Relaxed surfaces of CuP3O9 (P212121)

Miller indices refer to the conventional cell with roughly a = 8.4 Å, b = 8.4 Å, c = 9.0 Å. A slab's termination, or an adsorbate's site, needn't be the most stable one. Unless it was free, the lattice is the bulk crystal's, which may come from another functional.

A (021) slab (12 Cu, 108 O and 36 P atoms, net moment 12.6 μB), relaxed in r2SCAN+U:
156
Lattice="8.3181 0 0 0 19.5193 0 0 0 26.5548" pbc="T T F"
O 6.544 16.435 6.538
O 7.395 5.301 7.403
O 1.046 19.037 7.575
O 7.17 8.525 7.948
P 6.901 16.295 8.025
O 8.2 15.347 8.096
P 6.805 9.873 8.325
O 5.54 2.962 8.367
O 5.284 10.145 8.382
O 3.189 11.499 8.473
O 7.31 17.658 8.534
O 7.631 11.063 8.574
O 1.061 13.224 8.568
O 1.69 1.656 8.715
P 8.029 5.099 8.749
O 5.753 15.574 8.676
P 1.528 0.081 8.91
O 6.712 0.769 8.945
O 0.16 3.586 8.939
O 0.891 6.018 8.924
Cu 1.29 11.384 8.979
O 2.995 19.087 9.141
O 1.533 9.471 9.197
P 0.318 14.328 9.234
P 5.826 1.929 9.358
O 2.61 3.891 9.42
O 4.607 5.735 9.422
P 4.298 11.067 9.366
Cu 2.701 5.799 9.538
P 1.469 2.956 9.622
O 7.019 5.303 9.934
O 4.478 1.314 10.023
O 3.711 14.489 10.015
O 0.656 19.192 10.044
O 5.128 12.012 10.122
O 7.487 13.983 10.123
O 1.334 15.259 10.053
O 5.167 18.377 10.128
Cu 7.059 18.764 10.135
Cu 5.603 14.275 10.151
O 2.807 7.533 10.293
P 2.444 8.975 10.275
O 3.794 9.851 10.306
P 4.043 19.335 10.353
P 5.638 5.886 10.476
O 6.49 2.606 10.67
O 5.956 7.454 10.685
P 2.712 15.222 10.828
O 1.133 2.437 10.977
O 1.258 11.654 11.101
O 3.006 16.648 11.219
O 7.389 17.137 11.249
O 1.831 9.274 11.718
O 3.312 19.344 11.652
O 6.985 0.393 11.773
O 5.422 5.236 11.811
P 6.727 1.847 12.043
O 7.934 7.036 12.015
O 6.972 9.392 11.975
P 6.619 7.948 12.066
O 5.56 14.339 12.154
O 2.395 14.378 12.152
O 0.896 4.915 12.257
P 1.569 10.776 12.257
P 8.154 17.082 12.534
O 3.183 3.315 12.622
O 6.701 12.117 12.627
O 5.283 1.922 12.697
O 0.976 18.042 12.697
Cu 1.232 3.041 12.825
O 3.03 11.128 12.776
O 0.353 15.589 12.751
O 7.628 2.644 12.933
Cu 2.901 17.764 12.854
P 0.141 5.942 13.05
P 5.862 13.267 13.126
O 4.827 17.607 13.109
O 5.733 7.572 13.214
O 1.574 1.224 13.341
O 0.668 10.708 13.446
P 1.703 15.049 13.429
P 4.3 2.854 13.505
O 3.469 6.153 13.622
Cu 5.391 5.755 13.73
Cu 7.06 10.551 13.701
O 4.512 12.726 13.804
O 7.189 17.187 13.778
O 7.342 5.481 13.933
O 1.124 6.874 13.858
O 5.135 10.274 13.858
O 2.542 16.198 13.928
P 3.995 11.233 14.021
O 5.055 3.881 14.298
P 5.728 17.539 14.298
O 6.554 13.938 14.403
O 1.401 13.977 14.401
P 2.46 0.848 14.489
O 3.775 1.76 14.54
P 2.568 6.949 14.512
O 2.813 18.923 14.58
O 1.263 3.56 14.744
O 2.826 8.403 14.782
O 5.99 19.041 14.837
O 7.471 8.972 14.903
O 3.23 11.178 15.306
O 7.165 11.668 15.336
O 5.417 16.661 15.454
O 5.292 6.359 15.577
P 6.871 13.093 15.726
O 1.797 1.342 15.87
O 2.331 6.19 15.885
P 1.479 2.91 16.079
P 8.202 8.98 16.202
O 7.953 18.464 16.249
O 6.966 1.264 16.262
P 6.603 19.341 16.28
Cu 2.9 9.551 16.42
O 1.008 9.939 16.427
Cu 1.444 14.04 16.403
O 3.328 14.332 16.432
O 0.969 16.304 16.433
O 0.319 7.482 16.531
O 4.815 9.123 16.51
O 5.493 13.056 16.502
O 7.87 13.827 16.54
O 2.86 3.493 16.621
P 5.628 5.84 16.933
Cu 6.86 2.997 17.017
O 0.448 3.061 17.132
O 6.769 4.905 17.135
P 1.667 6.868 17.197
P 0.139 17.248 17.189
P 4.477 13.988 17.321
O 7.154 9.228 17.413
O 5.692 18.844 17.358
O 5.05 2.778 17.631
O 4.319 5.21 17.616
O 2.553 8.027 17.609
P 5.687 8.715 17.644
Cu 5.449 16.932 17.576
P 3.87 3.697 17.806
O 5.849 7.14 17.84
O 1.594 12.742 17.878
O 3.151 10.657 18.021
O 5.22 15.091 17.987
O 3.472 17.252 17.981
O 7.348 16.816 18.082
O 1.381 5.834 18.188
O 1.125 18.171 18.173
P 2.646 18.442 18.229
P 2.742 12.02 18.53
O 4.041 12.969 18.459
O 3.011 0.271 18.607
O 5.205 9.278 18.979
O 3.236 3.495 19.152
O 2.385 11.88 20.017

A (021) slab (12 Cu, 108 O and 36 P atoms, net moment 12.9 μB), relaxed in r2SCAN+U:
156
Lattice="8.3181 0 0 0 19.5193 0 0 0 26.5548" pbc="T T F"
O 6.598 16.473 6.52
O 7.397 5.304 7.405
O 1.095 19.063 7.519
O 7.168 8.533 7.933
P 6.885 16.269 8.017
O 8.202 15.338 8.1
P 6.802 9.874 8.333
O 5.527 2.961 8.363
O 5.28 10.144 8.394
O 3.183 11.494 8.5
O 7.259 17.638 8.528
O 7.627 11.06 8.604
O 1.057 13.214 8.588
O 5.747 15.506 8.631
O 1.7 1.66 8.712
P 8.033 5.095 8.748
P 1.53 0.076 8.865
O 6.693 0.766 8.932
O 0.164 3.584 8.936
O 0.894 6.015 8.928
Cu 1.286 11.375 9.002
O 2.996 19.084 9.144
O 1.53 9.464 9.209
P 0.322 14.331 9.242
P 5.813 1.928 9.354
O 2.614 3.886 9.427
O 4.61 5.734 9.424
P 4.296 11.055 9.388
Cu 2.703 5.788 9.542
P 1.472 2.949 9.62
O 7.024 5.298 9.936
O 4.47 1.317 10.03
O 3.722 14.499 10.027
O 1.345 15.262 10.048
O 0.647 19.183 9.996
O 7.497 13.995 10.146
O 5.16 18.38 10.145
Cu 7.053 18.766 10.118
O 5.121 11.997 10.151
Cu 5.618 14.321 10.174
O 2.797 7.519 10.305
P 2.44 8.961 10.286
O 3.792 9.832 10.317
P 4.032 19.338 10.353
P 5.643 5.881 10.476
O 6.488 2.605 10.661
O 5.962 7.451 10.685
P 2.717 15.232 10.834
O 1.13 2.433 10.976
O 1.256 11.646 11.11
O 3.004 16.658 11.222
O 7.389 17.135 11.24
O 1.825 9.265 11.728
O 3.303 19.35 11.656
O 6.996 0.395 11.76
O 5.426 5.234 11.813
P 6.731 1.848 12.033
O 7.937 7.037 12.021
O 6.97 9.389 11.978
P 6.619 7.943 12.067
O 5.56 14.331 12.154
O 2.395 14.387 12.156
O 0.901 4.918 12.262
P 1.568 10.765 12.267
P 8.153 17.09 12.524
O 3.188 3.312 12.616
O 6.701 12.105 12.625
O 5.289 1.917 12.693
O 0.973 18.051 12.689
Cu 1.234 3.043 12.82
O 3.027 11.117 12.785
O 0.352 15.597 12.754
O 7.629 2.647 12.924
Cu 2.896 17.778 12.852
P 0.146 5.944 13.056
P 5.862 13.253 13.123
O 4.823 17.609 13.103
O 5.73 7.569 13.213
O 1.571 1.227 13.342
P 1.703 15.062 13.432
P 4.305 2.852 13.499
O 0.664 10.707 13.452
O 3.47 6.149 13.631
Cu 5.393 5.753 13.735
Cu 7.055 10.537 13.702
O 4.511 12.718 13.801
O 7.187 17.198 13.77
O 7.347 5.484 13.939
O 1.13 6.879 13.862
O 5.132 10.265 13.866
O 2.541 16.21 13.929
P 3.994 11.226 14.03
O 5.06 3.878 14.293
P 5.727 17.551 14.288
O 6.554 13.928 14.398
O 1.401 13.985 14.401
P 2.46 0.853 14.488
O 3.778 1.759 14.534
P 2.572 6.948 14.522
O 2.811 18.926 14.577
O 1.267 3.562 14.742
O 2.837 8.401 14.795
O 5.984 19.05 14.827
O 7.462 8.965 14.898
O 3.23 11.18 15.315
O 7.163 11.657 15.333
O 5.415 16.67 15.445
O 5.29 6.363 15.578
P 6.876 13.083 15.721
O 1.803 1.345 15.87
O 2.329 6.191 15.894
P 1.484 2.915 16.079
O 6.956 1.277 16.25
P 8.191 8.978 16.202
O 7.951 18.484 16.238
P 6.599 19.355 16.269
Cu 2.893 9.549 16.437
O 1.001 9.935 16.409
Cu 1.459 13.994 16.381
O 3.338 14.32 16.409
O 0.962 16.319 16.404
O 0.311 7.479 16.525
O 5.504 13.053 16.507
O 7.881 13.816 16.527
O 2.864 3.498 16.619
O 4.806 9.133 16.559
P 5.631 5.847 16.935
Cu 6.862 3.008 17.013
O 0.451 3.062 17.131
O 6.773 4.91 17.128
P 1.654 6.868 17.201
P 0.137 17.26 17.167
P 4.481 13.985 17.313
O 5.689 18.852 17.346
O 7.155 9.231 17.411
O 5.053 2.782 17.626
O 4.323 5.212 17.619
O 2.534 8.03 17.622
Cu 5.445 16.941 17.552
P 5.689 8.72 17.69
P 3.874 3.701 17.807
O 5.859 7.136 17.843
O 1.588 12.81 17.924
O 3.1 10.678 18.027
O 5.216 15.102 17.967
O 3.468 17.255 17.951
O 7.342 16.821 18.055
O 1.368 5.835 18.192
O 1.121 18.171 18.16
P 2.643 18.442 18.222
P 2.726 12.047 18.538
O 4.043 12.977 18.454
O 3.009 0.263 18.622
O 5.254 9.252 19.036
O 3.238 3.492 19.15
O 2.439 11.842 20.035

A (001) slab (8 Cu, 72 O and 24 P atoms, net moment 16 μB), relaxed in r2SCAN+U:
104
Lattice="8.3181 0 0 0 8.2872 0 0 0 33.0824" pbc="T T F"
O 5.28 5.057 6.998
O 6.452 7.018 8.064
P 5.702 5.6 8.288
O 3.207 0.913 8.44
O 4.904 2.724 8.638
O 7.829 0.665 8.75
Cu 1.333 1.107 8.848
O 1.325 3.132 9.191
O 6.625 4.745 9.154
O 4.468 6.129 9.191
P 4.334 1.483 9.277
P 6.846 7.961 9.278
O 5.467 0.45 9.574
O 3.04 4.533 10.305
P 1.582 3.924 10.42
O 7.136 7.148 10.5
O 1.546 0.614 10.68
O 3.816 1.784 10.734
P 4.013 5.723 10.663
O 0.661 5.025 10.823
Cu 7.06 5.167 11.047
O 3.27 6.873 11.262
O 5.175 5.187 11.431
P 2.438 1.462 11.522
O 7.003 3.202 11.465
O 1.823 2.923 11.682
O 5.982 1.212 12.582
P 6.647 2.651 12.809
O 0.976 7.286 12.833
O 2.814 0.95 12.873
O 7.38 5.617 13.003
Cu 2.893 7.25 13.18
O 4.812 7.431 13.488
O 7.973 2.216 13.595
O 2.917 5.255 13.647
P 8.142 6.741 13.614
O 5.749 3.491 13.666
P 5.726 0.258 13.858
O 7.169 7.917 14.056
O 1.171 3.765 14.606
P 2.609 4.391 14.837
O 2.556 7.616 15.027
O 5.444 1.122 15.055
P 0.176 2.615 15.056
O 0.334 6.329 15.074
O 3.509 3.269 15.224
Cu 5.43 3.108 15.525
O 0.921 1.465 15.647
O 7.358 3.184 15.843
O 5.433 5.086 15.885
P 1.651 6.773 15.871
O 2.324 5.342 16.112
O 6.483 7.089 16.971
O 3.199 0.959 17.24
P 5.81 5.658 17.211
O 1.274 7.345 17.198
O 5.08 2.678 17.436
Cu 1.271 1.036 17.557
O 7.668 0.874 17.859
P 4.335 1.529 18.026
O 1.285 3.022 18.027
O 4.493 6.101 18.009
O 6.716 4.815 18.056
P 6.768 8.04 18.245
O 5.33 0.378 18.476
O 3.01 4.514 19.026
P 1.567 3.885 19.224
O 1.59 0.652 19.416
O 7.076 7.176 19.435
O 3.814 1.927 19.487
P 3.983 5.689 19.469
O 0.653 4.999 19.594
Cu 7.052 5.181 19.902
O 3.221 6.814 20.08
O 6.973 3.194 20.209
O 5.135 5.145 20.249
P 2.488 1.493 20.273
O 1.823 2.931 20.501
O 5.982 1.221 21.4
O 2.844 0.942 21.617
P 6.597 2.681 21.561
O 1.016 7.244 21.652
O 7.429 5.558 21.821
Cu 2.901 7.264 22.036
O 7.975 2.36 22.348
O 4.82 7.406 22.26
O 5.705 3.529 22.402
P 8.172 6.708 22.419
O 2.977 5.282 22.582
P 5.742 0.22 22.663
O 7.199 7.898 22.777
O 1.308 3.693 23.508
P 0.175 2.66 23.805
P 2.687 4.47 23.805
O 5.484 1.012 23.891
O 0.309 6.302 23.892
O 2.466 7.686 23.928
Cu 5.492 3.036 24.235
O 3.67 3.478 24.333
O 0.745 1.419 24.444
O 7.366 3.23 24.642
P 1.543 6.831 24.794
O 2.293 5.413 25.019
O 1.121 7.374 26.084

A (011) slab (8 Cu, 72 O and 24 P atoms, net moment 8 μB), relaxed in r2SCAN+U:
104
Lattice="8.3181 0 0 0 12.1144 0 0 0 28.8154" pbc="T T F"
O 5.394 3.738 6.863
O 1.208 0.329 7.155
O 6.524 9.784 7.338
O 6.639 1.977 8.222
P 5.747 3.206 8.169
P 1.522 0.824 8.471
O 3.035 0.85 8.812
P 6.838 10.041 8.82
O 7.357 11.455 8.886
O 4.414 2.872 9.068
O 6.418 4.349 9.104
O 8.102 9.068 9.173
O 0.695 1.344 9.578
O 5.689 9.616 9.675
Cu 7.035 1.015 9.882
P 4.013 1.598 9.906
O 5.151 0.65 10.083
O 1.011 7.249 10.31
P 0.224 8.513 10.582
P 6.701 4.166 10.659
O 6.992 2.716 10.942
O 3.102 5.726 10.896
O 1.218 9.673 11.043
O 3.208 2.038 11.08
O 7.655 5.224 11.11
O 3.605 9.01 11.24
O 5.27 4.469 11.292
Cu 1.206 5.698 11.336
Cu 5.497 8.756 11.431
O 7.401 8.417 11.533
O 7.346 11.999 11.51
O 2.843 11.456 11.591
P 4.292 5.612 11.825
P 2.611 9.975 11.757
O 1.516 4.115 12.229
O 5.052 6.828 12.162
O 0.914 1.236 12.566
P 8.101 0.264 12.736
Cu 2.838 0.983 12.746
O 4.783 0.956 13.061
O 3.772 4.88 13.164
O 1.184 6.749 13.215
O 2.322 9.671 13.299
O 5.518 9.724 13.257
P 2.451 4.035 13.43
O 0.304 11.05 13.446
O 7.131 0.784 13.876
O 2.777 2.647 13.861
O 5.971 2.937 14.142
P 5.676 1.335 14.192
P 1.655 10.763 14.265
O 2.51 12.006 14.307
O 6.669 7.836 14.509
P 1.517 6.393 14.623
P 5.814 9.079 14.55
O 1.812 4.791 14.673
O 2.972 6.943 14.939
O 6.936 5.08 14.954
P 6.61 3.693 15.385
O 4.463 8.791 15.369
O 6.481 10.171 15.516
O 5.343 0.978 15.6
O 1.359 10.118 15.559
O 7.931 2.847 15.651
O 0.624 6.771 15.754
Cu 6.997 6.744 16.07
P 3.942 7.463 16.079
O 5.073 6.492 16.249
O 5.675 3.612 16.586
O 0.893 0.899 16.653
P 0.133 2.115 16.99
P 6.77 9.867 17.059
O 7.002 8.386 17.225
O 3.187 7.843 17.305
O 3.242 11.425 17.282
Cu 1.338 11.086 17.384
Cu 5.365 2.029 17.48
O 1.111 3.259 17.523
O 7.764 10.832 17.575
O 3.496 2.504 17.705
O 7.367 5.69 17.736
O 5.377 10.169 17.772
O 7.261 2.001 17.919
O 2.833 5.011 17.873
P 2.542 3.561 18.157
P 4.383 11.329 18.233
O 5.17 0.479 18.506
O 0.992 7.078 18.732
P 8.172 6.129 18.909
Cu 2.876 6.713 18.933
O 1.53 10.226 19.14
O 4.854 6.383 19.237
O 3.943 10.773 19.642
O 2.259 3.379 19.711
O 0.254 4.855 19.747
O 3.198 8.386 19.93
O 7.194 6.877 20.003
P 2.679 9.801 19.996
P 5.681 6.903 20.344
P 1.588 4.522 20.646
O 2.48 5.75 20.593
O 2.365 10.058 21.477
O 5.368 7.398 21.661
O 1.235 3.99 21.953

A (100) slab (8 Cu, 72 O and 24 P atoms, net moment 16 μB), relaxed in r2SCAN+U with the first 58 atoms held:
104
Lattice="8.2872 0 0 0 8.8364 0 0 0 32.6347" pbc="T T F"
O 3.279 7.509 11.504
O 1.937 2.933 11.812
P 5.673 2.94 11.984
P 1.529 1.478 12.333
O 6.08 1.485 12.504
O 7.423 5.746 12.812
O 2.673 0.889 13.088
O 5.118 3.732 13.123
O 0.368 1.923 13.318
O 1.111 7.333 13.419
Cu 3.1 7.821 13.426
O 5.069 8.202 13.45
P 0.256 6.133 13.714
P 5.635 0.695 13.825
O 3.492 5.971 13.753
O 1.221 4.866 13.979
O 7.066 0.448 14.496
O 4.796 1.553 14.722
P 2.652 5.113 14.651
P 8.032 1.715 14.762
O 3.219 3.783 15.026
O 7.177 2.915 15.056
Cu 5.187 3.403 15.05
O 7.919 6.341 15.158
O 5.614 5.308 15.388
O 3.17 8.151 15.352
O 0.865 1.328 15.663
O 2.207 5.903 15.971
P 6.758 5.896 16.143
P 2.614 7.359 16.492
O 6.35 7.351 16.663
O 5.008 3.091 16.971
O 1.471 7.947 17.247
O 7.313 5.104 17.282
O 3.775 6.913 17.477
O 7.362 0.635 17.609
Cu 1.043 1.015 17.585
O 3.033 1.503 17.578
P 3.888 2.704 17.873
O 0.652 2.865 17.912
P 6.796 8.141 17.984
O 2.923 3.97 18.138
O 5.365 8.388 18.655
P 1.491 3.723 18.81
P 4.399 7.122 18.921
O 7.635 7.283 18.881
O 0.925 5.053 19.185
Cu 7.244 5.434 19.209
O 5.254 5.921 19.215
O 4.512 2.495 19.317
O 0.974 0.686 19.511
O 6.817 3.529 19.547
O 3.279 7.509 19.822
O 1.937 2.933 20.13
P 5.673 2.94 20.302
P 1.529 1.478 20.651
O 6.08 1.485 20.822
O 7.423 5.746 21.131
O 4.788 5.646 7.014
O 6.207 7.423 8.2
P 5.333 6.053 8.298
O 4.778 2.814 8.441
O 7.49 0.526 9.067
O 6.23 5.079 9.071
O 4.135 6.582 9.295
Cu 1.02 1.064 9.39
O 2.919 1.397 9.367
O 0.612 2.887 9.55
P 6.813 8.103 9.501
P 3.825 2.612 9.557
O 2.898 3.906 9.791
O 7.69 7.155 10.266
O 5.474 8.359 10.382
P 1.459 3.729 10.469
O 0.863 5.044 10.789
P 4.512 7.091 10.758
Cu 7.115 5.429 10.879
O 4.521 2.489 10.968
O 6.815 3.52 11.231
O 0.913 0.626 11.272
O 5.331 6.018 11.418
O 1.187 7.237 21.216
O 2.672 0.899 21.403
O 5.056 3.792 21.363
O 0.378 1.929 21.666
Cu 2.971 7.825 21.756
O 5.006 8.211 21.846
P 0.368 6.163 21.876
P 5.603 0.689 22.166
O 1.33 4.895 22.253
O 3.547 6.099 22.368
O 7.042 0.512 22.844
O 4.755 1.531 23.085
P 7.968 1.806 23.078
P 2.669 5.151 23.133
Cu 5.163 3.354 23.245
O 7.063 3.021 23.268
O 8.279 6.673 23.34
O 3.346 3.892 23.568
O 2.087 8.176 23.564
O 0.634 1.604 24.194
P 1.189 7.202 24.337
O 2.064 5.832 24.435
O 0.645 7.609 25.621
